Relaxed structures from a DFT study of RhO(EtCp) adsorbed on Rh(211)

They can include metastable forms and reference structures, such as a clean host or a free molecule. Learned potentials proposed many of the starting structures, and made any amorphous part.

A slab (C7H9ORh73), relaxed in rev-vdW-DF2 with the first 36 atoms held:
90
Lattice="10.4379 0 0 -2.0876 10.227 0 0 0 25" pbc="T T F"
Rh 9.394 0.852 6
Rh 7.307 2.557 6
Rh 5.219 4.261 6
Rh 3.131 5.966 6
Rh 1.044 7.67 6
Rh -1.044 9.375 6
Rh 3.479 0 6.778
Rh 1.392 1.704 6.778
Rh -0.696 3.409 6.778
Rh 7.654 5.114 6.778
Rh 5.567 6.818 6.778
Rh 3.479 8.523 6.778
Rh 5.915 0.852 7.556
Rh 3.827 2.557 7.556
Rh 1.74 4.261 7.556
Rh -0.348 5.966 7.556
Rh 8.002 7.67 7.556
Rh 5.915 9.375 7.556
Rh 0 0 8.334
Rh 8.35 1.704 8.334
Rh 6.263 3.409 8.334
Rh 4.175 5.114 8.334
Rh 2.088 6.818 8.334
Rh 0 8.523 8.334
Rh 2.436 0.852 9.112
Rh 0.348 2.557 9.112
Rh 8.698 4.261 9.112
Rh 6.611 5.966 9.112
Rh 4.523 7.67 9.112
Rh 2.436 9.375 9.112
Rh 6.959 0 9.89
Rh 4.871 1.704 9.89
Rh 2.783 3.409 9.89
Rh 0.696 5.114 9.89
Rh -1.392 6.818 9.89
Rh 6.959 8.523 9.89
Rh 5.207 4.242 10.644
Rh 3.115 5.954 10.643
Rh 1.035 7.662 10.647
Rh 9.386 0.841 10.654
Rh 7.295 2.542 10.657
Rh -1.045 9.369 10.653
Rh 1.382 1.68 11.397
Rh 9.726 3.386 11.404
Rh 7.636 5.103 11.413
Rh 5.556 6.811 11.386
Rh 3.474 8.495 11.435
Rh 1.382 10.205 11.406
Rh 5.892 0.87 12.215
Rh 3.825 2.553 12.2
Rh 1.741 4.244 12.195
Rh -0.342 5.961 12.175
Rh 8.001 7.666 12.176
Rh 5.896 9.371 12.188
Rh 4.133 5.112 12.925
Rh 10.436 0.003 13.042
Rh 8.338 1.703 13.035
Rh 6.291 3.395 13.004
Rh 2.079 6.807 13.015
Rh 0.011 8.529 13.042
Rh 2.422 0.827 13.681
Rh 0.333 2.548 13.684
Rh 8.695 4.264 13.706
Rh 2.455 9.337 13.695
Rh 6.644 5.987 13.776
Rh 4.508 7.608 13.823
Rh 0.651 5.083 14.418
Rh -1.368 6.803 14.413
Rh 6.982 8.563 14.418
Rh 4.842 10.194 14.428
Rh 4.859 1.698 14.559
Rh 2.709 3.378 14.565
Rh 5.108 4.358 15.145
O 5.342 6.38 15.264
H 2.443 6.314 16.159
C 3.789 1.382 16.42
C 2.574 2.226 16.411
H 1.573 1.81 16.546
H 3.751 0.308 16.606
C 4.899 2.231 16.756
C 2.94 3.566 16.786
C 4.4 3.595 16.969
H 0.993 4.421 17.033
H 5.857 1.882 17.14
C 2.437 6.038 17.227
C 2.019 4.578 17.417
H 3.449 6.226 17.617
H 4.868 4.272 17.694
H 1.739 6.709 17.748
H 1.975 4.35 18.501

A slab (C7H9ORh73), relaxed in rev-vdW-DF2 with the first 36 atoms held:
90
Lattice="10.4379 0 0 -2.0876 10.227 0 0 0 25" pbc="T T F"
Rh 9.394 0.852 6
Rh 7.307 2.557 6
Rh 5.219 4.261 6
Rh 3.131 5.966 6
Rh 1.044 7.67 6
Rh -1.044 9.375 6
Rh 3.479 0 6.778
Rh 1.392 1.704 6.778
Rh -0.696 3.409 6.778
Rh 7.654 5.114 6.778
Rh 5.567 6.818 6.778
Rh 3.479 8.523 6.778
Rh 5.915 0.852 7.556
Rh 3.827 2.557 7.556
Rh 1.74 4.261 7.556
Rh -0.348 5.966 7.556
Rh 8.002 7.67 7.556
Rh 5.915 9.375 7.556
Rh 0 0 8.334
Rh 8.35 1.704 8.334
Rh 6.263 3.409 8.334
Rh 4.175 5.114 8.334
Rh 2.088 6.818 8.334
Rh 0 8.523 8.334
Rh 2.436 0.852 9.112
Rh 0.348 2.557 9.112
Rh 8.698 4.261 9.112
Rh 6.611 5.966 9.112
Rh 4.523 7.67 9.112
Rh 2.436 9.375 9.112
Rh 6.959 0 9.89
Rh 4.871 1.704 9.89
Rh 2.783 3.409 9.89
Rh 0.696 5.114 9.89
Rh -1.392 6.818 9.89
Rh 6.959 8.523 9.89
Rh 9.389 0.829 10.642
Rh 7.298 2.549 10.646
Rh 5.204 4.251 10.654
Rh 3.121 5.952 10.655
Rh 1.04 7.663 10.658
Rh -1.052 9.361 10.656
Rh 1.379 1.679 11.402
Rh 9.721 3.392 11.41
Rh 7.638 5.106 11.421
Rh 5.553 6.794 11.425
Rh 3.467 8.499 11.4
Rh 1.381 10.21 11.394
Rh 5.915 0.85 12.171
Rh 3.839 2.548 12.196
Rh 1.736 4.259 12.18
Rh -0.352 5.979 12.187
Rh 7.995 7.668 12.189
Rh 5.9 9.379 12.192
Rh 8.384 1.701 12.987
Rh 6.241 3.448 12.971
Rh 4.165 5.114 13.026
Rh 2.089 6.824 13.04
Rh -0.009 8.52 13.04
Rh 8.35 10.218 13.025
Rh 2.45 0.838 13.697
Rh 0.367 2.532 13.708
Rh 8.71 4.219 13.745
Rh 4.507 7.686 13.699
Rh 2.404 9.339 13.687
Rh 6.579 5.958 13.828
Rh 2.762 3.355 14.415
Rh 0.701 5.059 14.408
Rh 6.9 8.535 14.411
Rh 6.957 0.005 14.518
Rh 4.819 1.667 14.521
Rh 9.004 6.746 14.462
Rh 7.255 2.575 15.194
O 6.074 1.076 15.948
C 6.68 5.629 15.969
C 8.114 5.891 16.251
H 5.936 6.378 16.277
C 6.428 4.248 16.422
H 0.36 4.861 16.436
H 8.461 6.885 16.616
H 5.424 3.91 16.681
C 8.687 4.698 16.806
H -0.118 2.41 16.912
C 7.643 3.727 16.985
C -0.342 4.541 17.267
H 7.713 2.896 17.691
C 0.057 3.142 17.716
H 1.124 3.11 17.975
H -0.133 5.29 18.055
H -0.514 2.825 18.602

A slab (C7H9ORh73), relaxed in rev-vdW-DF2 with the first 36 atoms held:
90
Lattice="10.4379 0 0 -2.0876 10.227 0 0 0 25" pbc="T T F"
Rh 9.394 0.852 6
Rh 7.307 2.557 6
Rh 5.219 4.261 6
Rh 3.131 5.966 6
Rh 1.044 7.67 6
Rh -1.044 9.375 6
Rh 3.479 0 6.778
Rh 1.392 1.704 6.778
Rh -0.696 3.409 6.778
Rh 7.654 5.114 6.778
Rh 5.567 6.818 6.778
Rh 3.479 8.523 6.778
Rh 5.915 0.852 7.556
Rh 3.827 2.557 7.556
Rh 1.74 4.261 7.556
Rh -0.348 5.966 7.556
Rh 8.002 7.67 7.556
Rh 5.915 9.375 7.556
Rh 0 0 8.334
Rh 8.35 1.704 8.334
Rh 6.263 3.409 8.334
Rh 4.175 5.114 8.334
Rh 2.088 6.818 8.334
Rh 0 8.523 8.334
Rh 2.436 0.852 9.112
Rh 0.348 2.557 9.112
Rh 8.698 4.261 9.112
Rh 6.611 5.966 9.112
Rh 4.523 7.67 9.112
Rh 2.436 9.375 9.112
Rh 6.959 0 9.89
Rh 4.871 1.704 9.89
Rh 2.783 3.409 9.89
Rh 0.696 5.114 9.89
Rh -1.392 6.818 9.89
Rh 6.959 8.523 9.89
Rh 9.387 0.843 10.647
Rh 7.299 2.538 10.644
Rh 5.203 4.246 10.644
Rh 3.12 5.952 10.656
Rh 1.033 7.66 10.653
Rh -1.049 9.373 10.653
Rh 1.372 1.691 11.407
Rh 9.715 3.398 11.435
Rh 7.648 5.1 11.386
Rh 5.56 6.799 11.413
Rh 3.459 8.503 11.403
Rh 1.369 10.212 11.396
Rh 5.895 0.85 12.195
Rh 3.824 2.553 12.199
Rh 1.76 4.244 12.214
Rh -0.35 5.946 12.19
Rh 7.998 7.668 12.176
Rh 5.91 9.381 12.174
Rh 6.269 3.364 12.924
Rh 0.004 0.012 13.04
Rh 8.34 1.693 13.021
Rh 4.159 5.14 13.002
Rh 2.089 6.807 13.032
Rh 0.002 8.521 13.042
Rh 2.413 0.833 13.68
Rh 0.305 2.569 13.694
Rh 4.526 7.671 13.706
Rh 2.43 9.359 13.685
Rh 8.636 4.233 13.827
Rh 6.624 6.005 13.777
Rh 0.668 5.082 14.429
Rh -1.358 6.851 14.419
Rh 6.936 8.547 14.414
Rh 4.846 10.181 14.418
Rh 2.782 3.406 14.545
Rh 4.842 1.621 14.571
Rh 5.34 4.167 15.143
O 7.271 4.808 15.265
H 3.28 6.39 16.118
C 3.665 1.305 16.406
C 2.629 2.359 16.422
H 3.43 0.247 16.526
H 1.577 2.136 16.616
C 4.913 1.912 16.762
C 3.258 3.608 16.777
C 4.696 3.346 16.968
H 1.509 4.822 16.995
H 5.786 1.381 17.142
C 3.223 6.138 17.191
C 2.543 4.785 17.391
H 4.247 6.145 17.595
H 5.293 3.913 17.692
H 2.658 6.935 17.696
H 2.445 4.581 18.476

A slab (C7H9ORh73), relaxed in rev-vdW-DF2 with the first 36 atoms held:
90
Lattice="10.4379 0 0 -2.0876 10.227 0 0 0 25" pbc="T T F"
Rh 9.394 0.852 6
Rh 7.307 2.557 6
Rh 5.219 4.261 6
Rh 3.131 5.966 6
Rh 1.044 7.67 6
Rh -1.044 9.375 6
Rh 3.479 0 6.778
Rh 1.392 1.704 6.778
Rh -0.696 3.409 6.778
Rh 7.654 5.114 6.778
Rh 5.567 6.818 6.778
Rh 3.479 8.523 6.778
Rh 5.915 0.852 7.556
Rh 3.827 2.557 7.556
Rh 1.74 4.261 7.556
Rh -0.348 5.966 7.556
Rh 8.002 7.67 7.556
Rh 5.915 9.375 7.556
Rh 0 0 8.334
Rh 8.35 1.704 8.334
Rh 6.263 3.409 8.334
Rh 4.175 5.114 8.334
Rh 2.088 6.818 8.334
Rh 0 8.523 8.334
Rh 2.436 0.852 9.112
Rh 0.348 2.557 9.112
Rh 8.698 4.261 9.112
Rh 6.611 5.966 9.112
Rh 4.523 7.67 9.112
Rh 2.436 9.375 9.112
Rh 6.959 0 9.89
Rh 4.871 1.704 9.89
Rh 2.783 3.409 9.89
Rh 0.696 5.114 9.89
Rh -1.392 6.818 9.89
Rh 6.959 8.523 9.89
Rh 9.385 0.842 10.648
Rh 7.296 2.539 10.665
Rh 5.206 4.246 10.654
Rh 3.124 5.958 10.658
Rh 1.032 7.654 10.655
Rh -1.058 9.361 10.665
Rh 1.37 1.698 11.432
Rh 9.74 3.386 11.432
Rh 7.641 5.093 11.405
Rh 5.557 6.804 11.389
Rh 3.469 8.51 11.389
Rh 1.374 10.209 11.406
Rh 5.923 0.846 12.2
Rh 3.819 2.567 12.196
Rh 1.743 4.267 12.187
Rh -0.334 5.958 12.198
Rh 7.996 7.678 12.198
Rh 5.914 9.374 12.173
Rh 8.338 1.742 13.002
Rh 6.248 3.406 13.022
Rh 4.183 5.119 13.027
Rh 2.093 6.827 13.036
Rh 0 8.508 13.022
Rh -2.048 10.222 13.002
Rh 2.471 0.817 13.7
Rh 8.657 4.288 13.7
Rh 6.595 5.978 13.691
Rh 4.489 7.63 13.675
Rh 2.451 9.359 13.695
Rh 0.312 2.513 13.916
Rh 4.869 1.643 14.418
Rh 8.986 6.804 14.418
Rh 2.766 3.351 14.459
Rh 0.645 5.091 14.461
Rh 6.932 8.47 14.517
Rh 4.825 10.188 14.519
Rh 9.308 0.746 15.193
H 4.687 5.615 15.91
O 6.062 9.553 15.961
C 0.473 2.695 16.07
C 1.944 2.624 16.303
C 0.114 4.125 16.303
C 1.316 4.868 16.543
H 2.429 1.703 16.634
H -0.141 1.947 16.638
C 2.457 3.941 16.571
H -0.882 4.423 16.634
C 4.377 5.589 16.968
H 1.358 5.863 16.989
H 4.455 3.426 17.124
H 3.685 6.43 17.128
C 3.736 4.243 17.307
H 5.268 5.764 17.588
H 3.503 4.214 18.39
